Relaxed structures from a DFT study of gaseous GeMe3(SiH3); name: trimethyl(silyl)germane

They can include metastable forms and fragments. An ion may have rearranged or come apart. Learned potentials proposed many of the starting structures.

The neutral form of GeMe3(SiH3) (3 C, 1 Ge, 12 H and 1 Si atoms, singlet), relaxed in ωB97X-D3(BJ):
17
pbc="F F F"
Ge 0.012 -0.085 0.07
C -1.704 -0.985 0.34
H -1.581 -1.835 1.029
H -2.101 -1.366 -0.612
H -2.445 -0.295 0.771
C 0.679 0.552 1.796
H -0.025 1.265 2.249
H 1.652 1.053 1.679
H 0.807 -0.295 2.488
C 1.292 -1.363 -0.678
H 1.422 -2.214 0.009
H 0.94 -1.75 -1.645
H 2.274 -0.89 -0.832
Si -0.26 1.743 -1.415
H -0.766 1.285 -2.739
H 1.035 2.446 -1.639
H -1.23 2.734 -0.871

The cation of GeMe3(SiH3) (3 C, 1 Ge, 12 H and 1 Si atoms, charge +1, doublet), relaxed in ωB97X-D3(BJ):
17
pbc="F F F"
Ge 0.045 -0.329 0.264
C -1.781 -0.946 0.273
H -1.821 -1.829 0.935
H -2.108 -1.255 -0.73
H -2.463 -0.185 0.675
C 0.679 0.617 1.819
H -0.064 1.34 2.182
H 1.634 1.123 1.622
H 0.844 -0.135 2.61
C 1.329 -1.343 -0.754
H 1.55 -2.259 -0.178
H 0.925 -1.642 -1.731
H 2.268 -0.788 -0.888
Si -0.238 1.747 -1.396
H -0.727 1.063 -2.61
H 1.147 2.259 -1.437
H -1.221 2.562 -0.655
